Relaxed crystal structures

BaMg2Bi2 (P-3m1), relaxed in r2SCAN+rVV10:
{"group": "P-3m1", "cell": {"a": 4.864, "c": 8.247}, "sites": [["Ba", "1a", 0, 0, 0], ["Mg", "2d", "1/3", "2/3", 0.3779], ["Bi", "2d", "1/3", "2/3", 0.7355]]}

Mg3Bi2 (P-3m1), relaxed in r2SCAN+rVV10:
{"group": "P-3m1", "cell": {"a": 4.647, "c": 7.373}, "sites": [["Mg", "1a", 0, 0, 0], ["Mg", "2d", "1/3", "2/3", 0.3711], ["Bi", "2d", "1/3", "2/3", 0.7773]]}

BiTe (P-3m1), relaxed in r2SCAN+rVV10:
{"group": "P-3m1", "cell": {"a": 4.422, "c": 24.748}, "sites": [["Te", "2d", "1/3", "2/3", 0.0593], ["Bi", "2c", 0, 0, 0.1278], ["Te", "2d", "2/3", "1/3", 0.2098], ["Bi", "2d", "1/3", "2/3", 0.2911], ["Te", "2c", 0, 0, 0.3604], ["Bi", "2d", "2/3", "1/3", 0.4665]]}

AgBiTe2 (R-3m), relaxed in r2SCAN+rVV10:
{"group": "R-3m", "cell": {"a": 4.381, "c": 20.951}, "sites": [["Ag", "3a", 0, 0, 0], ["Bi", "3b", 0, 0, 0.5], ["Te", "6c", 0, 0, 0.2559]]}

K2TlBi (Fm-3m), relaxed in r2SCAN+rVV10:
{"group": "Fm-3m", "cell": {"a": 8.275}, "sites": [["Bi", "4a", 0, 0, 0], ["Tl", "4b", 0.5, 0.5, 0.5], ["K", "8c", 0.25, 0.25, 0.25]]}

CsBiTe2 (P-3m1), relaxed in r2SCAN+rVV10:
{"group": "P-3m1", "cell": {"a": 4.569, "c": 8.987}, "sites": [["Bi", "1a", 0, 0, 0], ["Cs", "1b", 0, 0, 0.5], ["Te", "2d", "1/3", "2/3", 0.1943]]}

CsNa2Au3Bi2 (P-3m1), relaxed in r2SCAN+rVV10:
{"group": "P-3m1", "cell": {"a": 6.064, "c": 7.741}, "sites": [["Au", "3e", 0.5, 0, 0], ["Bi", "2d", "1/3", "2/3", 0.2777], ["Na", "2d", "1/3", "2/3", 0.6956], ["Cs", "1b", 0, 0, 0.5]]}

Tl2Bi2S (P-3m1), relaxed in r2SCAN+rVV10:
{"group": "P-3m1", "cell": {"a": 4.261, "c": 10.676}, "sites": [["S", "1a", 0, 0, 0], ["Tl", "2d", "1/3", "2/3", 0.1503], ["Bi", "2d", "2/3", "1/3", 0.4186]]}

Ba2AuBi (Fm-3m), relaxed in r2SCAN+rVV10:
{"group": "Fm-3m", "cell": {"a": 8.278}, "sites": [["Bi", "4a", 0, 0, 0], ["Au", "4b", 0.5, 0.5, 0.5], ["Ba", "8c", 0.25, 0.25, 0.25]]}

Bi2HgTe3 (P-3m1), relaxed in r2SCAN+rVV10:
{"group": "P-3m1", "cell": {"a": 4.461, "c": 11.529}, "sites": [["Te", "1a", 0, 0, 0], ["Bi", "2d", "1/3", "2/3", 0.1727], ["Te", "2d", "2/3", "1/3", 0.3208], ["Hg", "1b", 0, 0, 0.5]]}

Bi2HgTe3 (R-3m), relaxed in r2SCAN+rVV10:
{"group": "R-3m", "cell": {"a": 4.351, "c": 38.408}, "sites": [["Te", "3a", 0, 0, 0], ["Bi", "6c", 0, 0, 0.387], ["Te", "6c", 0, 0, 0.234], ["Hg", "3b", 0, 0, 0.5]]}

Bi2Hg2Te3 (P-3m1), relaxed in r2SCAN+rVV10:
{"group": "P-3m1", "cell": {"a": 4.373, "c": 14.42}, "sites": [["Te", "1a", 0, 0, 0], ["Bi", "2d", "1/3", "2/3", 0.1414], ["Te", "2d", "2/3", "1/3", 0.2622], ["Hg", "2d", "1/3", "2/3", 0.4397]]}

Bi2HgTe3 (P-3m1), relaxed in r2SCAN+rVV10:
{"group": "P-3m1", "cell": {"a": 4.414, "c": 24.064}, "sites": [["Te", "2d", "1/3", "2/3", 0.0608], ["Bi", "2c", 0, 0, 0.1314], ["Te", "2d", "2/3", "1/3", 0.2163], ["Bi", "2d", "1/3", "2/3", 0.2998], ["Te", "2c", 0, 0, 0.372], ["Hg", "2d", "1/3", "2/3", 0.4692]]}
